Relaxed structures from a DFT study of Mo(NtBu)2(NMe2)2 adsorbed on 4H-SiC(0001), with one OH on each top Si atom

They can include metastable forms and reference structures, such as a clean host or a free molecule. Learned potentials proposed many of the starting structures, and made any amorphous part.

A slab (C100H74MoN4O22Si88), relaxed in r2SCAN+rVV10 with the first 66 atoms held:
289
Lattice="14.0911 0 0 -4.026 12.7843 0 0 0 35" pbc="T T F"
H 0 0 5
H 3.02 0.581 5
H 6.039 1.162 5
H 9.059 1.743 5
H 12.078 2.324 5
H 1.007 2.905 5
H 4.026 3.486 5
H 7.046 4.067 5
H 10.065 4.649 5
H -1.006 5.23 5
H 2.013 5.811 5
H 5.033 6.392 5
H 8.052 6.973 5
H 11.072 7.554 5
H 0 8.135 5
H 3.02 8.716 5
H 6.039 9.297 5
H 9.059 9.879 5
H -2.013 10.46 5
H 1.007 11.041 5
H 4.026 11.622 5
H 7.046 12.203 5
C 0 0 6.098
C 3.019 0.581 6.098
C 6.039 1.162 6.098
C 9.059 1.743 6.098
C 12.078 2.324 6.098
C 1.006 2.906 6.098
C 4.026 3.487 6.098
C 7.045 4.068 6.098
C 10.065 4.649 6.098
C -1.006 5.23 6.098
C 2.013 5.811 6.098
C 5.032 6.392 6.098
C 8.052 6.973 6.098
C 11.072 7.554 6.098
C 0 8.136 6.098
C 3.019 8.717 6.098
C 6.039 9.298 6.098
C 9.059 9.879 6.098
C -2.013 10.46 6.098
C 1.006 11.041 6.098
C 4.026 11.622 6.098
C 7.045 12.203 6.098
Si 9.394 0 6.729
Si 12.414 0.581 6.729
Si 1.342 1.162 6.729
Si 4.362 1.743 6.729
Si 7.381 2.324 6.729
Si 10.4 2.906 6.729
Si -0.671 3.487 6.729
Si 2.349 4.068 6.729
Si 5.368 4.649 6.729
Si 8.387 5.23 6.729
Si 11.407 5.811 6.729
Si 0.336 6.392 6.729
Si 3.355 6.973 6.729
Si 6.375 7.554 6.729
Si 9.394 8.136 6.729
Si -1.677 8.717 6.729
Si 1.342 9.298 6.729
Si 4.362 9.879 6.729
Si 7.381 10.46 6.729
Si 10.4 11.041 6.729
Si -0.671 11.622 6.729
Si 2.349 12.203 6.729
C 9.395 -0.001 8.616
C 12.413 0.582 8.616
C 1.343 1.162 8.617
C 4.361 1.745 8.617
C 7.382 2.324 8.616
C 10.4 2.906 8.616
C -0.67 3.486 8.617
C 2.348 4.069 8.618
C 5.368 4.648 8.617
C 8.387 5.231 8.616
C 11.408 5.811 8.616
C 0.335 6.393 8.617
C 3.356 6.972 8.617
C 6.374 7.555 8.617
C 9.395 8.135 8.617
C -1.677 8.717 8.618
C 1.343 9.297 8.618
C 4.36 9.879 8.618
C 7.382 10.459 8.616
C 10.4 11.041 8.616
C -0.67 11.622 8.617
C 2.348 12.204 8.616
Si -0.001 0.001 9.245
Si 3.02 0.581 9.247
Si 6.038 1.163 9.245
Si 9.059 1.742 9.244
Si 12.077 2.325 9.244
Si 1.008 2.905 9.246
Si 4.024 3.488 9.248
Si 7.046 4.067 9.244
Si 10.064 4.65 9.244
Si -1.006 5.229 9.245
Si 2.012 5.813 9.248
Si 5.033 6.39 9.246
Si 8.051 6.974 9.245
Si 11.073 7.553 9.245
Si 0.001 8.136 9.249
Si 3.02 8.714 9.248
Si 6.038 9.298 9.245
Si 9.06 9.877 9.245
Si -2.013 10.461 9.246
Si 1.007 11.04 9.245
Si 4.025 11.623 9.244
Si 7.047 12.202 9.244
C -0.001 0.002 11.127
C 3.023 0.58 11.131
C 6.037 1.165 11.127
C 9.062 1.74 11.127
C 12.076 2.327 11.126
C 1.011 2.902 11.128
C 4.023 3.491 11.132
C 7.05 4.064 11.126
C 10.063 4.652 11.127
C -1.005 5.227 11.127
C 2.01 5.814 11.133
C 5.035 6.388 11.13
C 8.05 6.976 11.127
C 11.075 7.551 11.128
C 0.001 8.137 11.134
C 3.022 8.711 11.133
C 6.038 9.3 11.128
C 9.062 9.875 11.128
C -2.014 10.463 11.129
C 1.009 11.038 11.127
C 4.025 11.625 11.127
C 7.05 12.199 11.127
Si 7.713 0.585 11.761
Si 10.741 1.157 11.761
Si -0.338 1.747 11.761
Si 2.688 2.321 11.77
Si 5.701 2.909 11.761
Si 8.727 3.481 11.761
Si 11.739 4.071 11.762
Si 0.673 4.644 11.765
Si 3.684 5.236 11.771
Si 6.714 5.805 11.762
Si 9.726 6.396 11.762
Si -1.337 6.967 11.765
Si 1.676 7.555 11.779
Si 4.702 8.13 11.764
Si 7.714 8.721 11.762
Si 10.741 9.293 11.762
Si -0.338 9.883 11.765
Si 2.688 10.456 11.761
Si 5.7 11.045 11.761
Si 8.728 11.617 11.762
Si -2.352 12.208 11.764
Si 0.675 12.779 11.763
C -0.348 1.75 13.648
C 5.694 2.912 13.648
C 0.673 4.634 13.648
C 2.691 10.447 13.648
C 7.704 0.59 13.654
C 10.743 1.145 13.652
C 2.691 2.312 13.667
C 8.731 3.47 13.653
C 11.726 4.073 13.652
C 3.674 5.24 13.664
C 6.718 5.794 13.653
C 9.716 6.4 13.654
C -1.336 6.956 13.655
C 1.668 7.559 13.683
C 4.708 8.12 13.654
C 7.705 8.724 13.654
C 10.744 9.283 13.654
C -0.349 9.886 13.657
C 5.69 11.049 13.653
C 8.731 11.606 13.654
C -2.362 12.212 13.656
C 0.678 12.768 13.655
Si 14.07 0.008 14.261
Si 3.024 0.56 14.266
Si 6.019 1.169 14.26
Si 9.064 1.721 14.261
Si 12.059 2.328 14.258
Si 1.005 2.89 14.269
Si 4.013 3.495 14.268
Si 7.051 4.044 14.26
Si 10.045 4.654 14.26
Si -1.004 5.205 14.265
Si 1.988 5.806 14.298
Si 5.037 6.37 14.261
Si 8.032 6.979 14.261
Si 11.075 7.532 14.261
Si -0.023 8.139 14.27
Si 3.03 8.701 14.27
Si 6.022 9.304 14.26
Si 9.064 9.857 14.262
Si -2.033 10.467 14.263
Si 1.013 11.018 14.262
Si 4.005 11.629 14.26
Si 7.05 12.181 14.261
O 13.949 0.01 15.913
O 3.018 0.421 15.916
O 5.896 1.163 15.912
O 9.042 1.601 15.912
O 11.929 2.305 15.908
O 0.906 2.739 15.905
O 3.95 3.495 15.913
O 7.031 3.922 15.912
O 9.908 4.653 15.91
O -1.063 5.081 15.91
O 1.783 5.659 15.914
O 5.027 6.242 15.912
O 7.906 6.976 15.913
O 11.047 7.419 15.912
O -0.178 8.139 15.917
O 3.055 8.649 15.913
O 5.905 9.303 15.914
O 9.038 9.735 15.913
O -2.163 10.462 15.914
O 0.995 10.895 15.914
O 3.884 11.626 15.911
O 7.026 12.056 15.911
H 3.886 0.627 16.298
H 0.181 0.843 16.296
H 9.893 1.839 16.314
H 6.242 1.978 16.309
H 12.342 3.079 16.323
H 7.888 4.151 16.307
H 4.326 4.305 16.293
H 10.257 5.465 16.312
H 5.879 6.487 16.306
H -2.194 7.675 16.305
H 8.263 7.785 16.313
H 0.201 8.932 16.326
H 3.919 8.914 16.27
H 9.888 9.971 16.317
H 6.269 10.111 16.31
H 1.855 11.111 16.309
H -1.806 11.27 16.315
H 7.873 12.303 16.315
H 4.238 12.436 16.311
H -0.222 5.285 16.354
H 1.609 3.128 16.457
H 2.208 6.146 16.66
H 11.723 4.341 17.9
H 1.72 1.144 18.025
H 2.047 8.527 18.031
H 3.978 2.127 18.117
H 4.228 7.483 18.131
H 0.592 7.56 18.331
H -1.869 6.733 18.418
H 0.324 2.154 18.467
N 2.402 6.508 18.505
C 1.351 1.901 18.727
N 2.191 3.09 18.663
C 1.616 7.736 18.653
H 4.393 5.852 18.765
C 3.798 6.765 18.838
C 3.582 2.754 18.923
H 4.204 3.653 18.957
C 11.74 4.084 18.959
H 12.097 3.058 19.071
N -0.105 4.935 19.192
H 10.719 4.139 19.343
Mo 1.638 4.854 19.369
C -1.924 6.496 19.482
H 1.362 1.461 19.735
C -1.446 5.059 19.72
H 1.606 8.082 19.697
H 11.132 6.612 19.81
H 3.695 2.225 19.88
H 3.902 7.165 19.857
H -1.3 7.203 20.031
N 2.154 4.934 21.037
C -1.455 4.733 21.212
H -1.117 3.708 21.378
H 11.628 4.839 21.618
H -0.786 5.406 21.751
H 4.502 5.657 22.057
H 4.335 3.897 22.164
C 2.476 4.98 22.436
H 2.503 7.146 22.494
C 3.997 4.846 22.585
H 2.088 2.869 22.722
H 0.936 6.436 22.908
C 2.015 6.322 23.017
H 0.698 3.909 23.066
C 1.78 3.821 23.157
H 4.283 4.883 23.639
H 2.266 6.385 24.079
H 2.043 3.821 24.218

A slab (C100H74MoN4O22Si88), relaxed in r2SCAN+rVV10 with the first 66 atoms held:
289
Lattice="14.0911 0 0 -4.026 12.7843 0 0 0 35" pbc="T T F"
H 0 0 5
H 3.02 0.581 5
H 6.039 1.162 5
H 9.059 1.743 5
H 12.078 2.324 5
H 1.007 2.905 5
H 4.026 3.486 5
H 7.046 4.067 5
H 10.065 4.649 5
H -1.006 5.23 5
H 2.013 5.811 5
H 5.033 6.392 5
H 8.052 6.973 5
H 11.072 7.554 5
H 0 8.135 5
H 3.02 8.716 5
H 6.039 9.297 5
H 9.059 9.879 5
H -2.013 10.46 5
H 1.007 11.041 5
H 4.026 11.622 5
H 7.046 12.203 5
C 0 0 6.098
C 3.019 0.581 6.098
C 6.039 1.162 6.098
C 9.059 1.743 6.098
C 12.078 2.324 6.098
C 1.006 2.906 6.098
C 4.026 3.487 6.098
C 7.045 4.068 6.098
C 10.065 4.649 6.098
C -1.006 5.23 6.098
C 2.013 5.811 6.098
C 5.032 6.392 6.098
C 8.052 6.973 6.098
C 11.072 7.554 6.098
C 0 8.136 6.098
C 3.019 8.717 6.098
C 6.039 9.298 6.098
C 9.059 9.879 6.098
C -2.013 10.46 6.098
C 1.006 11.041 6.098
C 4.026 11.622 6.098
C 7.045 12.203 6.098
Si 9.394 0 6.729
Si 12.414 0.581 6.729
Si 1.342 1.162 6.729
Si 4.362 1.743 6.729
Si 7.381 2.324 6.729
Si 10.4 2.906 6.729
Si -0.671 3.487 6.729
Si 2.349 4.068 6.729
Si 5.368 4.649 6.729
Si 8.387 5.23 6.729
Si 11.407 5.811 6.729
Si 0.336 6.392 6.729
Si 3.355 6.973 6.729
Si 6.375 7.554 6.729
Si 9.394 8.136 6.729
Si -1.677 8.717 6.729
Si 1.342 9.298 6.729
Si 4.362 9.879 6.729
Si 7.381 10.46 6.729
Si 10.4 11.041 6.729
Si -0.671 11.622 6.729
Si 2.349 12.203 6.729
C 9.395 -0.001 8.617
C 12.413 0.582 8.616
C 1.343 1.161 8.617
C 4.361 1.744 8.617
C 7.382 2.324 8.617
C 10.4 2.906 8.617
C -0.67 3.486 8.617
C 2.348 4.069 8.617
C 5.369 4.648 8.617
C 8.386 5.231 8.617
C 11.408 5.81 8.617
C 0.335 6.393 8.617
C 3.356 6.973 8.617
C 6.374 7.555 8.617
C 9.395 8.135 8.617
C -1.678 8.717 8.617
C 1.343 9.297 8.617
C 4.361 9.88 8.617
C 7.382 10.459 8.617
C 10.4 11.042 8.617
C -0.67 11.621 8.617
C 2.348 12.204 8.617
Si -0.002 0.001 9.245
Si 3.02 0.58 9.245
Si 6.038 1.163 9.246
Si 9.059 1.742 9.246
Si 12.077 2.325 9.245
Si 1.007 2.904 9.245
Si 4.025 3.488 9.245
Si 7.046 4.066 9.245
Si 10.063 4.65 9.245
Si -1.006 5.229 9.245
Si 2.012 5.812 9.246
Si 5.033 6.391 9.246
Si 8.051 6.974 9.245
Si 11.072 7.553 9.245
Si -0.001 8.136 9.245
Si 3.02 8.715 9.245
Si 6.038 9.299 9.245
Si 9.059 9.877 9.246
Si -2.014 10.46 9.245
Si 1.007 11.04 9.245
Si 4.025 11.623 9.246
Si 7.046 12.202 9.246
C 14.088 0.003 11.128
C 3.023 0.577 11.128
C 6.037 1.165 11.129
C 9.062 1.74 11.129
C 12.076 2.326 11.128
C 1.01 2.902 11.128
C 4.024 3.489 11.129
C 7.049 4.064 11.129
C 10.062 4.651 11.128
C -1.004 5.226 11.128
C 2.011 5.814 11.129
C 5.036 6.388 11.129
C 8.05 6.976 11.129
C 11.074 7.551 11.128
C -0.002 8.138 11.129
C 3.022 8.713 11.129
C 6.037 9.3 11.128
C 9.062 9.875 11.129
C -2.015 10.462 11.128
C 1.01 11.037 11.129
C 4.024 11.624 11.129
C 7.049 12.199 11.129
Si 7.713 0.585 11.764
Si 10.74 1.157 11.764
Si -0.339 1.747 11.765
Si 2.688 2.319 11.763
Si 5.699 2.909 11.765
Si 8.727 3.481 11.764
Si 11.738 4.07 11.762
Si 0.675 4.644 11.763
Si 3.687 5.233 11.765
Si 6.715 5.805 11.763
Si 9.726 6.396 11.764
Si -1.338 6.969 11.762
Si 1.674 7.558 11.765
Si 4.701 8.131 11.763
Si 7.713 8.72 11.764
Si 10.74 9.292 11.764
Si -0.339 9.883 11.764
Si 2.688 10.455 11.764
Si 5.7 11.045 11.764
Si 8.727 11.617 11.764
Si -2.353 12.206 11.761
Si 0.675 12.779 11.764
C -2.364 12.209 13.65
C 7.703 0.589 13.655
C 10.743 1.145 13.656
C -0.349 1.751 13.658
C 2.691 2.308 13.654
C 5.689 2.914 13.658
C 8.729 3.47 13.657
C 11.727 4.073 13.651
C 0.678 4.633 13.653
C 3.676 5.237 13.658
C 6.718 5.794 13.653
C 9.716 6.399 13.657
C -1.336 6.957 13.652
C 1.663 7.562 13.658
C 4.703 8.12 13.654
C 7.702 8.724 13.656
C 10.742 9.281 13.656
C -0.35 9.886 13.657
C 2.69 10.444 13.656
C 5.689 11.048 13.656
C 8.73 11.606 13.656
C 0.678 12.768 13.655
Si 14.071 0.005 14.266
Si 3.021 0.556 14.258
Si 6.019 1.168 14.265
Si 9.063 1.72 14.265
Si 12.058 2.329 14.266
Si 1.011 2.884 14.263
Si 4.004 3.491 14.268
Si 7.049 4.045 14.266
Si 10.045 4.653 14.265
Si -1.006 5.206 14.255
Si 1.991 5.816 14.267
Si 5.038 6.37 14.258
Si 8.031 6.979 14.264
Si 11.076 7.531 14.265
Si -0.021 8.141 14.264
Si 3.023 8.694 14.265
Si 6.018 9.303 14.264
Si 9.062 9.856 14.265
Si -2.035 10.466 14.264
Si 1.01 11.019 14.267
Si 4.005 11.628 14.265
Si 7.049 12.18 14.265
O 2.97 0.414 15.902
O 5.898 1.152 15.912
O 9.035 1.597 15.914
O 11.929 2.312 15.914
O 0.989 2.772 15.912
O 3.866 3.469 15.917
O 7.021 3.924 15.915
O 9.919 4.644 15.914
O -1.055 5.079 15.899
O 1.864 5.796 15.916
O 5.02 6.253 15.907
O 7.902 6.969 15.914
O 11.052 7.41 15.915
O -0.151 8.126 15.913
O 2.996 8.573 15.915
O 5.891 9.293 15.914
O 9.033 9.729 15.914
O -2.159 10.461 15.914
O 0.983 10.899 15.916
O 3.879 11.617 15.914
O 7.02 12.056 15.914
O 9.919 12.768 15.915
H 3.793 0.668 16.348
H 0.24 0.763 16.343
H 9.881 1.839 16.323
H 6.261 1.948 16.331
H 1.825 3.052 16.32
H 12.309 3.097 16.338
H 7.865 4.171 16.326
H -0.231 5.342 16.336
H 10.293 5.441 16.321
H 5.866 6.509 16.309
H 2.239 6.582 16.343
H -2.192 7.657 16.32
H 8.265 7.769 16.324
H 3.836 8.834 16.325
H 0.216 8.922 16.33
H 9.875 9.982 16.325
H 6.256 10.093 16.324
H 1.827 11.149 16.323
H -1.806 11.273 16.311
H 7.862 12.307 16.326
H 4.24 12.418 16.324
H 4.209 4.263 16.354
H 4.164 1.788 18.034
H -0.109 3.642 18.048
H 3.878 6.822 18.018
H 0.232 6.253 18.122
H 1.596 1.556 18.213
H 5.496 5.039 18.215
H 4.282 0.052 18.433
H -1.491 6.353 18.539
H 12.295 3.855 18.569
H -2.265 12.638 18.684
C 4.239 1.063 18.847
C -0.764 3.745 18.914
C -0.482 6.249 18.947
C 1.739 0.881 19.059
C 3.603 6.712 19.076
H 2.545 6.945 19.193
C 5.251 4.972 19.285
H 5.172 1.254 19.382
H -0.69 2.832 19.507
N 3.878 5.364 19.534
H 5.42 3.946 19.61
H -0.266 7.113 19.578
H 4.183 7.456 19.643
H 0.889 0.989 19.735
C 3.04 1.218 19.792
C -0.356 4.954 19.761
H 5.957 5.624 19.822
N 3.023 2.58 20.249
N 1.013 4.835 20.181
Mo 2.626 4.261 20.58
H 11.798 5.148 20.721
H -0.785 12.036 20.688
C 3.207 0.297 21.006
C -1.245 5.035 21.008
H 4.133 0.529 21.535
H -1.14 4.128 21.605
H -0.959 5.889 21.624
H 2.372 0.426 21.696
N 2.859 4.515 22.516
H 1.565 6.161 22.608
H 4.133 2.875 22.794
C 2.198 5.565 23.263
C 3.68 3.68 23.369
H 2.93 6.233 23.737
H 4.482 4.265 23.841
H 1.572 5.142 24.062
H 3.079 3.238 24.177

A slab (C100H74MoN4O22Si88), relaxed in r2SCAN+rVV10 with the first 66 atoms held:
289
Lattice="14.0911 0 0 -4.026 12.7843 0 0 0 35" pbc="T T F"
H 0 0 5
H 3.02 0.581 5
H 6.039 1.162 5
H 9.059 1.743 5
H 12.078 2.324 5
H 1.007 2.905 5
H 4.026 3.486 5
H 7.046 4.067 5
H 10.065 4.649 5
H -1.006 5.23 5
H 2.013 5.811 5
H 5.033 6.392 5
H 8.052 6.973 5
H 11.072 7.554 5
H 0 8.135 5
H 3.02 8.716 5
H 6.039 9.297 5
H 9.059 9.879 5
H -2.013 10.46 5
H 1.007 11.041 5
H 4.026 11.622 5
H 7.046 12.203 5
C 0 0 6.098
C 3.019 0.581 6.098
C 6.039 1.162 6.098
C 9.059 1.743 6.098
C 12.078 2.324 6.098
C 1.006 2.906 6.098
C 4.026 3.487 6.098
C 7.045 4.068 6.098
C 10.065 4.649 6.098
C -1.006 5.23 6.098
C 2.013 5.811 6.098
C 5.032 6.392 6.098
C 8.052 6.973 6.098
C 11.072 7.554 6.098
C 0 8.136 6.098
C 3.019 8.717 6.098
C 6.039 9.298 6.098
C 9.059 9.879 6.098
C -2.013 10.46 6.098
C 1.006 11.041 6.098
C 4.026 11.622 6.098
C 7.045 12.203 6.098
Si 9.394 0 6.729
Si 12.414 0.581 6.729
Si 1.342 1.162 6.729
Si 4.362 1.743 6.729
Si 7.381 2.324 6.729
Si 10.4 2.906 6.729
Si -0.671 3.487 6.729
Si 2.349 4.068 6.729
Si 5.368 4.649 6.729
Si 8.387 5.23 6.729
Si 11.407 5.811 6.729
Si 0.336 6.392 6.729
Si 3.355 6.973 6.729
Si 6.375 7.554 6.729
Si 9.394 8.136 6.729
Si -1.677 8.717 6.729
Si 1.342 9.298 6.729
Si 4.362 9.879 6.729
Si 7.381 10.46 6.729
Si 10.4 11.041 6.729
Si -0.671 11.622 6.729
Si 2.349 12.203 6.729
C 9.395 -0.001 8.616
C 12.414 0.582 8.616
C 1.343 1.161 8.616
C 4.361 1.745 8.617
C 7.381 2.324 8.617
C 10.4 2.906 8.616
C -0.67 3.486 8.616
C 2.348 4.069 8.617
C 5.369 4.649 8.618
C 8.387 5.23 8.616
C 11.408 5.81 8.616
C 0.335 6.393 8.617
C 3.356 6.973 8.617
C 6.374 7.555 8.617
C 9.395 8.134 8.616
C -1.677 8.717 8.618
C 1.343 9.297 8.618
C 4.361 9.879 8.617
C 7.381 10.459 8.617
C 10.401 11.041 8.616
C -0.67 11.621 8.617
C 2.347 12.204 8.617
Si -0.001 0.001 9.244
Si 3.021 0.58 9.245
Si 6.038 1.163 9.245
Si 9.059 1.742 9.244
Si 12.077 2.325 9.243
Si 1.008 2.904 9.244
Si 4.025 3.488 9.247
Si 7.046 4.067 9.245
Si 10.063 4.65 9.244
Si -1.006 5.229 9.244
Si 2.013 5.813 9.247
Si 5.033 6.392 9.248
Si 8.051 6.973 9.244
Si 11.073 7.553 9.244
Si 0 8.136 9.248
Si 3.02 8.715 9.248
Si 6.037 9.298 9.246
Si 9.06 9.878 9.243
Si -2.013 10.46 9.246
Si 1.007 11.039 9.248
Si 4.024 11.623 9.245
Si 7.047 12.202 9.243
C -0.001 0.002 11.127
C 3.023 0.578 11.129
C 6.037 1.165 11.127
C 9.062 1.74 11.127
C 12.076 2.327 11.126
C 1.01 2.901 11.126
C 4.024 3.49 11.131
C 7.049 4.065 11.129
C 10.062 4.652 11.127
C -1.004 5.227 11.126
C 2.012 5.814 11.131
C 5.035 6.39 11.133
C 8.05 6.974 11.127
C 11.075 7.55 11.127
C 0 8.138 11.133
C 3.023 8.712 11.133
C 6.036 9.3 11.129
C 9.063 9.875 11.125
C -2.013 10.462 11.13
C 1.01 11.037 11.132
C 4.023 11.624 11.127
C 7.05 12.2 11.126
Si 7.713 0.585 11.761
Si 10.741 1.157 11.761
Si -0.339 1.747 11.76
Si 2.688 2.32 11.765
Si 5.7 2.909 11.763
Si 8.727 3.482 11.762
Si 11.738 4.071 11.759
Si 0.674 4.643 11.761
Si 3.687 5.235 11.769
Si 6.714 5.806 11.765
Si 9.726 6.396 11.762
Si -1.337 6.969 11.764
Si 1.676 7.557 11.774
Si 4.7 8.131 11.771
Si 7.715 8.719 11.758
Si 10.741 9.292 11.761
Si -0.338 9.881 11.771
Si 2.689 10.453 11.767
Si 5.7 11.046 11.759
Si 8.728 11.616 11.761
Si -2.351 12.207 11.762
Si 0.676 12.779 11.764
C 11.726 4.074 13.649
C 0.675 4.631 13.645
C 7.707 8.722 13.644
C 5.691 11.051 13.648
C 7.703 0.59 13.651
C 10.743 1.146 13.653
C -0.351 1.75 13.652
C 2.691 2.309 13.659
C 5.692 2.912 13.654
C 8.73 3.47 13.655
C 3.678 5.238 13.663
C 6.716 5.795 13.659
C 9.716 6.4 13.655
C -1.335 6.958 13.656
C 1.67 7.56 13.668
C 4.705 8.121 13.669
C 10.743 9.28 13.65
C -0.348 9.884 13.668
C 2.693 10.442 13.657
C 8.731 11.605 13.653
C -2.362 12.212 13.653
C 0.678 12.769 13.655
Si 14.07 0.006 14.261
Si 3.024 0.557 14.265
Si 6.02 1.167 14.263
Si 9.063 1.72 14.261
Si 12.057 2.331 14.259
Si 1.007 2.885 14.259
Si 4.009 3.491 14.264
Si 7.05 4.045 14.263
Si 10.045 4.654 14.261
Si -1.005 5.205 14.255
Si 1.99 5.811 14.276
Si 5.036 6.372 14.273
Si 8.032 6.981 14.261
Si 11.077 7.532 14.262
Si -0.014 8.134 14.276
Si 3.027 8.697 14.292
Si 6.027 9.307 14.255
Si 9.063 9.854 14.258
Si -2.037 10.465 14.261
Si 1.015 11.02 14.271
Si 4.006 11.628 14.256
Si 7.05 12.181 14.258
O 13.943 0.004 15.911
O 2.998 0.429 15.915
O 5.901 1.161 15.914
O 9.04 1.597 15.911
O 11.931 2.327 15.91
O 0.976 2.745 15.91
O 3.909 3.477 15.917
O 7.026 3.923 15.915
O 9.919 4.648 15.911
O -1.038 5.073 15.903
O 1.814 5.688 15.901
O 5.014 6.246 15.925
O 7.91 6.983 15.913
O 11.053 7.415 15.913
O -0.153 8.08 15.923
O 2.939 8.588 15.926
O 5.96 9.326 15.899
O 9.04 9.731 15.909
O -2.198 10.466 15.907
O 1 10.924 15.919
O 3.883 11.632 15.904
O 7.03 12.06 15.911
H 3.853 0.647 16.319
H 0.204 0.816 16.31
H 9.889 1.839 16.314
H 6.252 1.973 16.314
H 1.817 3.009 16.315
H 12.288 3.137 16.308
H 7.877 4.161 16.316
H 4.301 4.272 16.311
H -0.182 5.319 16.293
H 10.284 5.45 16.316
H 5.857 6.515 16.324
H -2.188 7.659 16.315
H 8.277 7.791 16.305
H 9.896 9.964 16.305
H 6.335 10.144 16.264
H 1.867 11.111 16.314
H -1.862 11.279 16.316
H 7.881 12.303 16.31
H 4.239 12.441 16.304
H 0.374 8.74 16.4
H 3.701 8.817 16.488
H 2.192 6.311 16.553
H -0.48 10.354 17.828
H 6.346 8.45 18.106
H 5.375 10.74 18.069
H 2.867 4.421 18.161
H 0.62 5.025 18.16
H 0.134 6.734 18.302
H 3.666 10.935 18.481
N 2.184 6.36 18.586
N 4.378 8.968 18.627
C 0.786 5.961 18.709
H -1.189 9.016 18.743
C 4.579 10.405 18.743
H 4.107 5.512 18.778
C -0.793 10.03 18.82
C 3.056 5.232 18.876
H 5.44 7.166 18.902
C 5.612 8.246 18.893
H 1.244 11.851 18.865
N 1.429 9.218 19.235
H -1.591 10.689 19.171
Mo 2.767 8.095 19.388
H 0.504 5.774 19.756
C 0.4 10.074 19.779
H 4.871 10.684 19.767
H 2.897 4.84 19.892
H 6.043 8.527 19.866
C 0.949 11.503 19.857
H 0.187 12.182 20.247
H 1.82 11.54 20.515
N 3.15 7.739 21.057
H -0.383 8.559 21.113
C -0.013 9.585 21.167
H -0.803 10.221 21.574
H 0.839 9.608 21.846
H 4.4 5.676 22.181
H 5.477 7.08 22.178
C 3.384 7.571 22.464
C 4.593 6.644 22.645
H 4.549 9.391 22.614
H 1.931 5.976 22.652
H 1.277 7.586 22.986
H 2.83 9.609 22.965
C 2.147 6.941 23.113
C 3.679 8.937 23.092
H 4.8 6.487 23.706
H 2.314 6.786 24.182
H 3.883 8.832 24.16
